Relaxed surfaces of InCrF6 (R-3)

Miller indices refer to the conventional cell with roughly a = 5.1 Å, c = 13.9 Å. A slab's termination, or an adsorbate's site, needn't be the most stable one. Unless it was free, the lattice is the bulk crystal's, which may come from another functional.

A (01-12) slab (3 Cr, 18 F and 3 In atoms, net moment 9 μB), relaxed in r2SCAN:
24
Lattice="5.0912 0 0 0 5.4896 0 0 0 25.3286" pbc="T T F"
F 0.684 0.187 7.194
F 4.14 1.99 8.348
F 3.527 4.815 8.384
Cr 0.01 0.364 8.827
In 2.607 3.136 9.059
F 1.539 1.43 9.362
F 0.888 4.203 9.369
F 4.438 0.577 10.701
F 3.355 3.32 10.956
F 1.04 2.493 12.095
F 1.673 5.12 12.13
In 0 0.768 12.664
Cr 2.546 3.513 12.664
F 3.418 1.906 13.199
F 4.051 4.532 13.233
F 1.736 3.706 14.373
F 0.653 0.959 14.627
F 3.553 0.106 15.966
F 4.203 2.822 15.96
In 2.485 3.89 16.269
Cr 5.081 1.172 16.501
F 1.564 2.211 16.945
F 0.951 5.035 16.981
F 4.407 1.349 18.134

A (2-1-16) slab (7 Cr, 42 F and 7 In atoms, net moment 21 μB), relaxed in r2SCAN:
56
Lattice="7.487 0 0 -3.462 8.1101 0 0 0 25.4842" pbc="T T F"
F 4.274 2.109 6.743
F 6.269 0.021 7.176
F 2.086 0.29 7.283
F 4.516 6.056 7.453
In 4.216 0.426 7.663
F 1.643 4.057 8.011
F 0.591 6.546 7.977
Cr -3.003 7.877 8.015
F 0.215 1.374 8.994
F -0.851 4.485 9.031
Cr 0.979 5.126 9.272
In 4.706 5.103 9.353
F -2.081 7.153 9.449
F 2.767 5.875 9.545
F 4.856 0.695 9.612
F 4.039 3.189 9.685
F 1.218 3.767 10.618
F 2.538 1.225 10.75
F 0.313 6.292 10.723
In 0.572 1.845 11.016
Cr 4.314 1.85 11.039
F 6.096 2.496 11.23
F 4.896 5.399 11.404
F 3.939 8.029 11.478
F 4.622 0.485 12.312
F 3.701 2.991 12.43
F 2.531 5.972 12.576
In 0.563 6.632 12.742
Cr 4.307 6.632 12.742
F -1.404 7.293 12.908
F 0.887 2.163 13.054
F -0.034 4.67 13.172
F 4.674 5.236 14.006
F 3.717 7.865 14.081
F 5.979 2.658 14.254
Cr 0.274 3.305 14.445
In 4.016 3.309 14.469
F 2.05 3.929 14.734
F 0.813 6.973 14.761
F 3.37 1.388 14.866
F 0.549 1.965 15.799
F -0.268 4.46 15.872
F -1.641 7.389 15.939
F 3.207 6.111 16.035
In 7.369 0.051 16.131
Cr 3.609 0.028 16.212
F 5.439 0.67 16.453
F 4.373 3.78 16.491
F 2.945 1.097 17.474
Cr 4.129 5.388 17.47
F 0.535 6.718 17.507
In 0.372 4.729 17.822
F 4.097 7.209 18.032
F 2.502 4.864 18.201
F -1.681 5.133 18.308
F 0.314 3.045 18.741

A (11-20) slab (4 Cr, 24 F and 4 In atoms, net moment 12 μB), relaxed in r2SCAN:
32
Lattice="5.4896 0 0 0.768 7.4475 0 0 0 23.9688" pbc="T T F"
F 2.507 4.571 6.52
F 4.949 6.822 7.341
F 2.947 1.756 7.553
In 3.107 3.756 8.158
Cr 3.587 7.438 8.286
F 1.089 0.507 9.03
F 3.249 5.693 8.994
F 4.894 3.278 9.072
F 3.715 0.541 9.823
F 1.962 3.246 9.804
F 6.022 5.51 10.028
Cr 5.835 3.737 10.687
In 0.808 7.444 10.721
F 5.667 1.968 11.37
F 4.196 4.2 11.543
F 2.552 6.939 11.738
F 1.345 4.232 12.231
F 5.191 6.972 12.426
F 2.951 1.756 12.599
In 3.089 3.727 13.247
Cr 3.551 7.434 13.282
F 3.365 5.661 13.941
F 4.904 3.183 14.146
F 1.167 0.478 14.165
F 3.725 0.446 14.897
F 2.039 3.217 14.939
F 0.648 5.478 14.975
Cr 5.799 3.734 15.683
In 0.79 7.415 15.81
F 5.671 1.968 16.416
F 4.437 4.349 16.628
F 1.389 6.601 17.449

A (10-14) slab (4 Cr, 24 F and 4 In atoms, net moment 12 μB), relaxed in r2SCAN:
32
Lattice="5.0912 0 0 0 7.487 0 0 0 24.6484" pbc="T T F"
F 1.334 5.114 6.771
F 3.944 1.456 7.216
Cr 2.667 0.911 8.311
F 1.893 2.647 8.275
In 2.466 4.657 8.265
F 3.284 6.589 8.264
F 1.039 0.248 9.178
F 4.193 4.06 9.235
F 3.432 1.209 9.982
F 1.492 4.965 10.072
In 0.069 0.557 10.971
F 0.643 2.558 10.965
Cr 5.023 4.33 10.955
F 4.368 6.119 10.969
F 3.463 3.715 11.865
F 1.762 7.443 12.014
F 0.784 4.632 12.634
F 4.174 0.873 12.784
Cr 2.614 0.258 13.693
F 1.903 2.03 13.683
In 2.477 4.031 13.677
F 3.268 5.956 13.68
F 1.053 7.11 14.576
F 4.205 3.379 14.667
F 3.444 0.528 15.413
F 1.507 4.34 15.47
Cr 4.97 3.677 16.337
F 0.653 1.941 16.374
F 4.353 5.486 16.384
In 0.08 7.418 16.383
F 3.692 3.132 17.433
F 1.212 6.961 17.878
